Relaxed structures: Im-3m Ta(110) on Pbam Bi2Al4O9(100)

6 cells of Ta(110) on 1 of Bi2Al4O9(100), with [1-1-1] along [001]; the film is strained by +0.4% and −0.5% in the plane and +0.1% along its normal. The learned potential PET-MAD placed the film on the substrate, for up to three pairs of terminations. DFT then relaxed up to 6 Å on each side of the interface, with the rest of the substrate held and the rest of the film rigid, and the same atoms of each slab alone.

The interface (Al20Bi10O45Ta30), relaxed in r2SCAN+rVV10:
105
Lattice="5.6766 0 0 0 8.1016 0 0 0 44.8" pbc="T T F"
Bi 0.001 1.064 7.173
O 0.001 7.503 8.386
O 1.371 1.789 8.497
O 4.304 1.779 8.501
O 2.837 7.452 8.587
Al 2.838 2.262 9.27
Al 4.241 7.832 9.547
Al 1.436 7.83 9.551
O 2.837 3.84 9.891
O 5.676 0.478 10.624
O 2.834 0.953 10.591
O 1.448 6.399 10.692
O 4.227 6.402 10.693
Al 2.839 5.299 10.816
Bi 0 2.693 10.942
Bi 5.676 6.749 12.217
Al 2.837 1.318 12.362
O 0 4.592 12.405
O 1.407 2.356 12.541
O 4.268 2.356 12.538
O 2.838 4.758 12.485
O 2.838 0 13.506
Al 1.477 4.051 13.506
Al 4.199 4.051 13.506
O 1.421 5.721 14.479
O 4.256 5.721 14.479
O 2.838 3.345 14.563
O 0 3.496 14.607
Al 2.838 6.788 14.65
Bi 0 1.337 14.79
Bi 0 5.388 16.069
Al 2.838 2.737 16.209
O 2.838 7.396 16.296
O 0 7.547 16.252
O 1.421 1.67 16.38
O 4.256 1.67 16.38
Al 1.477 0 17.353
Al 4.199 0 17.353
O 2.838 4.051 17.353
O 1.421 6.432 18.327
O 4.256 6.432 18.327
O 2.838 0.706 18.411
O 0 0.554 18.455
Al 2.838 5.364 18.498
Bi 0 2.713 18.638
Bi 0 6.764 19.916
Al 2.838 1.313 20.056
O 0 4.605 20.099
O 2.838 4.757 20.143
O 1.421 2.381 20.227
O 4.256 2.381 20.227
O 2.838 0 21.201
Al 1.477 4.051 21.201
Al 4.199 4.051 21.201
O 1.426 5.769 22.122
O 2.838 3.315 22.209
O 4.26 5.75 22.172
O 0.004 3.519 22.34
Al 2.846 6.804 22.364
Bi 5.636 1.341 22.57
Bi 0.054 5.415 23.731
Al 2.769 2.787 23.875
O 1.426 1.648 24.09
O 4.133 1.643 24.069
O 5.653 7.632 24.115
O 2.808 7.21 24.163
O 2.584 4.335 24.666
Al 4.226 0.138 25.211
Al 1.35 0.158 25.247
Al 2.819 5.813 25.47
O 2.792 0.77 26.235
O 4.265 6.548 26.167
O 5.606 0.752 26.307
Bi 5.281 3.477 26.296
O 1.46 6.59 26.279
Ta 2.689 1.053 28.201
Ta 4.551 6.32 28.175
Ta 5.515 1.03 28.276
Ta 1.721 6.361 28.28
Ta 3.632 3.713 28.582
Ta 0.852 3.707 28.708
Ta 3.64 7.753 30.634
Ta 0.797 7.75 30.682
Ta 1.786 2.305 30.802
Ta 4.609 2.33 30.76
Ta 2.669 5.085 30.788
Ta 5.501 5.114 30.779
Ta 2.694 1.008 33.038
Ta 5.532 1.008 33.038
Ta 0.802 3.708 33.038
Ta 3.64 3.708 33.038
Ta 1.748 6.409 33.038
Ta 4.586 6.409 33.038
Ta 1.752 2.36 35.402
Ta 4.59 2.36 35.402
Ta 2.698 5.061 35.402
Ta 5.536 5.061 35.402
Ta 0.805 7.761 35.402
Ta 3.644 7.761 35.402
Ta 2.702 1.011 37.61
Ta 5.54 1.011 37.61
Ta 0.81 3.712 37.61
Ta 3.648 3.712 37.61
Ta 1.756 6.412 37.61
Ta 4.594 6.412 37.61

The strained slab of Im-3m Ta(110) alone (Ta30), relaxed in r2SCAN+rVV10:
30
Lattice="5.6766 0 0 0 8.1016 0 0 0 22.4" pbc="T T F"
Ta 2.726 0.988 6.651
Ta 5.564 0.988 6.651
Ta 0.834 3.688 6.651
Ta 3.672 3.688 6.651
Ta 1.78 6.389 6.651
Ta 4.618 6.389 6.651
Ta 1.78 2.338 8.876
Ta 4.618 2.338 8.876
Ta 2.726 5.039 8.876
Ta 5.564 5.039 8.876
Ta 0.834 7.739 8.876
Ta 3.672 7.739 8.876
Ta 2.726 0.988 11.201
Ta 5.564 0.988 11.201
Ta 0.834 3.688 11.201
Ta 3.672 3.688 11.201
Ta 1.78 6.389 11.201
Ta 4.618 6.389 11.201
Ta 1.784 2.34 13.565
Ta 4.622 2.34 13.565
Ta 2.73 5.041 13.565
Ta 5.568 5.041 13.565
Ta 0.837 7.741 13.565
Ta 3.676 7.741 13.565
Ta 2.734 0.992 15.773
Ta 5.572 0.992 15.773
Ta 0.842 3.692 15.773
Ta 3.68 3.692 15.773
Ta 1.788 6.393 15.773
Ta 4.626 6.393 15.773
